Relaxed surfaces of Tc (P63/mmc)

Miller indices refer to the conventional cell with roughly a = 2.7 Å, c = 8.8 Å. A slab's termination, or an adsorbate's site, needn't be the most stable one. Unless it was free, the lattice is the bulk crystal's, which may come from another functional.

A (0001) slab (Tc8), relaxed in r2SCAN with the first 4 atoms held:
8
Lattice="2.7357 0 0 -1.3678 2.3692 0 0 0 29.7862" pbc="T T F"
Tc 0 1.579 11.605
Tc 0 0 13.797
Tc 1.368 0.79 15.989
Tc 0 0 18.182
Tc 1.368 0.79 7.255
Tc 0 0 9.312
Tc 0 1.579 20.467
Tc 0 0 22.496

A (10-10) slab (Tc28), relaxed in r2SCAN:
28
Lattice="2.7357 0 0 0 8.7693 0 0 0 30.2345" pbc="T T F"
Tc 0 6.577 7.317
Tc 1.368 4.423 8.137
Tc 1.368 8.731 8.137
Tc 0 2.192 8.779
Tc 1.368 6.577 9.542
Tc 0 4.4 10.385
Tc 0 8.754 10.385
Tc 1.368 2.192 11.095
Tc 0 6.577 11.99
Tc 1.368 0.009 12.769
Tc 1.368 4.375 12.769
Tc 0 2.192 13.524
Tc 1.368 6.577 14.337
Tc 0 0 15.117
Tc 0 4.385 15.117
Tc 1.368 2.192 15.898
Tc 0 6.577 16.711
Tc 1.368 4.394 17.465
Tc 1.368 8.76 17.465
Tc 0 2.192 18.245
Tc 1.368 6.577 19.139
Tc 0 0.015 19.85
Tc 0 4.369 19.85
Tc 1.368 2.192 20.693
Tc 0 6.577 21.455
Tc 1.368 0.038 22.098
Tc 1.368 4.346 22.098
Tc 0 2.192 22.918

A (10-11) slab (Tc56), relaxed in r2SCAN:
56
Lattice="2.7357 0 0 0 18.1673 0 0 0 30.4502" pbc="T T F"
Tc 0 18.111 7.413
Tc 1.368 6.494 8.23
Tc 0 15.64 8.235
Tc 0 4.203 8.489
Tc 1.368 13.315 8.496
Tc 1.368 1.869 8.575
Tc 0 11.006 8.641
Tc 0 8.417 9.467
Tc 1.368 17.512 9.539
Tc 0 5.933 10.393
Tc 1.368 15.004 10.441
Tc 0 12.63 10.64
Tc 1.368 3.649 10.675
Tc 0 1.312 10.797
Tc 1.368 10.379 10.812
Tc 1.368 7.858 11.75
Tc 0 16.924 11.838
Tc 1.368 5.318 12.761
Tc 0 14.409 12.769
Tc 0 2.985 12.953
Tc 1.368 12.085 12.957
Tc 1.368 0.672 13.125
Tc 0 9.753 13.107
Tc 0 7.237 14.071
Tc 1.368 16.305 14.1
Tc 0 4.703 15.037
Tc 1.368 13.78 15.047
Tc 1.368 2.379 15.225
Tc 0 11.463 15.225
Tc 0 0.055 15.414
Tc 1.368 9.146 15.403
Tc 1.368 6.62 16.35
Tc 0 15.688 16.379
Tc 1.368 4.086 17.325
Tc 0 13.173 17.343
Tc 0 1.773 17.497
Tc 1.368 10.841 17.493
Tc 0 8.516 17.682
Tc 1.368 17.607 17.689
Tc 0 6.002 18.612
Tc 1.368 15.067 18.7
Tc 1.368 12.546 19.638
Tc 0 3.446 19.653
Tc 1.368 1.109 19.775
Tc 0 10.296 19.81
Tc 1.368 7.922 20.009
Tc 0 16.992 20.058
Tc 1.368 5.413 20.911
Tc 0 14.508 20.983
Tc 0 11.919 21.809
Tc 1.368 2.889 21.875
Tc 0 0.555 21.961
Tc 1.368 9.61 21.955
Tc 0 7.285 22.215
Tc 1.368 16.432 22.22
Tc 0 4.814 23.037

A (10-12) slab (Tc28), relaxed in r2SCAN:
28
Lattice="2.7357 0 0 0 9.9675 0 0 0 27.6409" pbc="T T F"
Tc 1.368 1.544 7.332
Tc 0 3.857 7.69
Tc 1.368 8.83 7.655
Tc 1.368 6.154 7.941
Tc 0 0.407 9.271
Tc 1.368 2.686 9.612
Tc 0 7.699 9.648
Tc 0 5.029 9.956
Tc 1.368 9.266 11.387
Tc 1.368 6.587 11.734
Tc 0 1.616 11.762
Tc 1.368 3.925 12.093
Tc 0 8.148 13.474
Tc 1.368 0.479 13.82
Tc 0 5.463 13.82
Tc 0 2.777 14.167
Tc 1.368 7 15.547
Tc 1.368 4.338 15.907
Tc 0 9.309 15.879
Tc 1.368 1.659 16.254
Tc 0 5.896 17.685
Tc 0 3.226 17.993
Tc 1.368 8.239 18.029
Tc 0 0.55 18.37
Tc 1.368 4.771 19.7
Tc 1.368 2.095 19.986
Tc 0 7.068 19.951
Tc 1.368 9.381 20.309
